Relaxed surfaces of Bi2Y2As2Se3 (P-3m1)

Miller indices refer to the conventional cell with roughly a = 4.1 Å, c = 16.5 Å. A slab's termination, or an adsorbate's site, needn't be the most stable one. Unless it was free, the lattice is the bulk crystal's, which may come from another functional.

A (0001) slab (2 As, 2 Bi, 3 Se and 2 Y atoms), relaxed in r2SCAN+D4:
9
Lattice="4.1247 0 0 -2.0624 3.5721 0 0 0 29.1547" pbc="T T F"
Se 2.062 1.191 7.65
Bi 0 0 9.218
As 0 2.381 11.254
Y 2.062 1.191 12.74
Se 0 0 14.577
Y 0 2.381 16.415
As 2.062 1.191 17.9
Bi 0 0 19.937
Se 0 2.381 21.504
